Relaxed structures: Tl(0001) on Sn-ended Ti2SnC(0001) (211 MAX structure)

The metal film is strained to fit the substrate, and the learned potential PET-MAD placed it. DFT then relaxed the substrate's upper half and the film's two nearest planes, with the rest of the film rigid.

The interface (18 C, 18 Sn, 36 Ti and 28 Tl atoms), relaxed in r2SCAN+rVV10:
100
Lattice="-4.7342 8.1998 0 -9.4684 0 0 0 0 33.8111" pbc="T T F"
Ti -9.468 1.822 5.5
Ti -6.312 1.822 5.5
Ti -3.156 1.822 5.5
Ti -11.046 4.556 5.5
Ti -7.89 4.556 5.5
Ti -4.734 4.556 5.5
Ti -12.624 7.289 5.5
Ti -9.468 7.289 5.5
Ti -6.312 7.289 5.5
C -6.312 0 6.545
C -3.156 0 6.545
C 0 0 6.545
C -7.89 2.733 6.545
C -4.734 2.733 6.545
C -1.578 2.733 6.545
C -9.468 5.467 6.545
C -6.312 5.467 6.545
C -3.156 5.467 6.545
Ti -7.89 0.911 7.696
Ti -4.734 0.911 7.696
Ti -1.578 0.911 7.696
Ti -9.468 3.645 7.696
Ti -6.312 3.645 7.696
Ti -3.156 3.645 7.696
Ti -11.046 6.378 7.696
Ti -7.89 6.378 7.696
Ti -4.734 6.378 7.696
Sn -9.468 1.822 10.012
Sn -6.312 1.822 10.012
Sn -3.156 1.822 10.012
Sn -11.046 4.556 10.012
Sn -7.89 4.556 10.012
Sn -4.734 4.556 10.012
Sn -12.624 7.289 10.012
Sn -9.468 7.289 10.012
Sn -6.312 7.289 10.012
Ti -7.892 0.909 12.321
Ti -4.734 0.91 12.32
Ti -1.578 0.911 12.323
Ti -9.47 3.644 12.325
Ti -6.315 3.644 12.321
Ti -3.155 3.643 12.323
Ti -11.047 6.375 12.323
Ti -7.893 6.376 12.323
Ti -4.735 6.375 12.322
C -7.892 2.733 13.442
C -4.734 2.732 13.439
C -1.578 2.733 13.446
C -9.471 5.466 13.446
C -6.315 5.465 13.442
C -3.157 5.464 13.444
C -11.049 8.198 13.439
C -7.891 8.199 13.441
C -4.735 8.199 13.442
Ti -6.311 1.82 14.549
Ti -6.313 7.288 14.549
Ti -9.465 1.819 14.556
Ti -3.157 1.821 14.554
Ti -11.049 4.554 14.562
Ti -7.892 4.554 14.558
Ti -4.74 4.551 14.552
Ti -12.627 7.285 14.553
Ti -9.472 7.294 14.555
Sn -7.886 0.937 16.922
Sn -4.746 0.907 16.933
Sn -1.573 0.898 16.934
Sn -6.297 3.645 16.93
Sn -3.139 3.609 16.938
Sn -11.076 6.383 16.943
Sn -7.921 6.378 16.927
Sn -4.729 6.356 16.933
Sn -9.459 3.659 16.958
Tl -6.399 7.05 19.707
Tl -10.475 2.363 19.818
Tl -9.738 5.82 19.831
Tl -3.746 4.663 19.875
Tl -12.376 8.109 19.89
Tl -4.388 1.205 20.045
Tl -7.125 3.405 19.964
Tl -2.359 0.727 22.683
Tl -8.469 1.899 22.687
Tl -5.085 3.099 22.727
Tl -11.161 4.254 22.673
Tl -7.779 5.445 22.666
Tl -4.421 6.599 22.679
Tl -10.496 7.766 22.706
Tl -4.41 1.125 25.29
Tl -10.497 2.296 25.29
Tl -7.116 3.467 25.29
Tl -3.734 4.639 25.29
Tl -9.821 5.81 25.29
Tl -6.439 6.982 25.29
Tl -12.526 8.153 25.29
Tl -2.381 0.734 28.048
Tl -8.468 1.906 28.048
Tl -5.087 3.077 28.048
Tl -11.174 4.248 28.048
Tl -7.792 5.42 28.048
Tl -4.41 6.591 28.048
Tl -10.497 7.763 28.048

The substrate's slab alone (18 C, 18 Sn and 36 Ti atoms), relaxed in r2SCAN+rVV10:
72
Lattice="-4.7342 8.1998 0 -9.4684 0 0 0 0 33.8111" pbc="T T F"
Ti -9.468 1.822 5.5
Ti -6.312 1.822 5.5
Ti -3.156 1.822 5.5
Ti -11.046 4.556 5.5
Ti -7.89 4.556 5.5
Ti -4.734 4.556 5.5
Ti -12.624 7.289 5.5
Ti -9.468 7.289 5.5
Ti -6.312 7.289 5.5
C -6.312 0 6.545
C -3.156 0 6.545
C 0 0 6.545
C -7.89 2.733 6.545
C -4.734 2.733 6.545
C -1.578 2.733 6.545
C -9.468 5.467 6.545
C -6.312 5.467 6.545
C -3.156 5.467 6.545
Ti -7.89 0.911 7.696
Ti -4.734 0.911 7.696
Ti -1.578 0.911 7.696
Ti -9.468 3.645 7.696
Ti -6.312 3.645 7.696
Ti -3.156 3.645 7.696
Ti -11.046 6.378 7.696
Ti -7.89 6.378 7.696
Ti -4.734 6.378 7.696
Sn -9.468 1.822 10.012
Sn -6.312 1.822 10.012
Sn -3.156 1.822 10.012
Sn -11.046 4.556 10.012
Sn -7.89 4.556 10.012
Sn -4.734 4.556 10.012
Sn -12.624 7.289 10.012
Sn -9.468 7.289 10.012
Sn -6.312 7.289 10.012
Ti -7.89 0.911 12.323
Ti -4.734 0.911 12.323
Ti -1.578 0.911 12.323
Ti -9.468 3.644 12.323
Ti -6.312 3.644 12.323
Ti -3.156 3.644 12.323
Ti -11.046 6.378 12.323
Ti -7.89 6.378 12.323
Ti -4.734 6.378 12.323
C -6.312 0 13.44
C -3.156 0 13.44
C 0 0 13.44
C -7.891 2.733 13.44
C -4.734 2.733 13.44
C -1.578 2.733 13.44
C -9.469 5.467 13.44
C -6.312 5.467 13.44
C -3.156 5.467 13.44
Ti -9.468 1.822 14.539
Ti -6.312 1.822 14.539
Ti -3.156 1.822 14.539
Ti -11.046 4.556 14.539
Ti -7.89 4.556 14.539
Ti -4.734 4.556 14.539
Ti -12.624 7.289 14.539
Ti -9.468 7.289 14.539
Ti -6.312 7.289 14.539
Sn -7.885 0.914 17.037
Sn -4.729 0.914 17.037
Sn -1.573 0.914 17.037
Sn -9.463 3.647 17.037
Sn -6.307 3.647 17.037
Sn -3.151 3.647 17.037
Sn -11.041 6.381 17.037
Sn -7.885 6.381 17.037
Sn -4.729 6.381 17.037

The strained film alone (28 Tl atoms), relaxed in r2SCAN+rVV10:
28
Lattice="-4.7342 8.1998 0 -9.4684 0 0 0 0 33.8111" pbc="T T F"
Tl -4.408 1.115 19.647
Tl -10.495 2.287 19.647
Tl -7.114 3.458 19.647
Tl -3.732 4.63 19.648
Tl -9.819 5.801 19.647
Tl -6.437 6.973 19.648
Tl -12.524 8.144 19.647
Tl -2.379 0.726 22.292
Tl -8.466 1.898 22.292
Tl -5.084 3.069 22.292
Tl -11.171 4.24 22.292
Tl -7.789 5.412 22.292
Tl -4.408 6.583 22.292
Tl -10.495 7.755 22.292
Tl -4.408 1.117 24.822
Tl -10.495 2.288 24.822
Tl -7.114 3.46 24.822
Tl -3.732 4.631 24.822
Tl -9.819 5.803 24.822
Tl -6.437 6.974 24.822
Tl -12.524 8.145 24.822
Tl -2.379 0.727 27.581
Tl -8.466 1.898 27.581
Tl -5.085 3.069 27.581
Tl -11.171 4.241 27.581
Tl -7.79 5.412 27.581
Tl -4.408 6.583 27.581
Tl -10.495 7.755 27.581
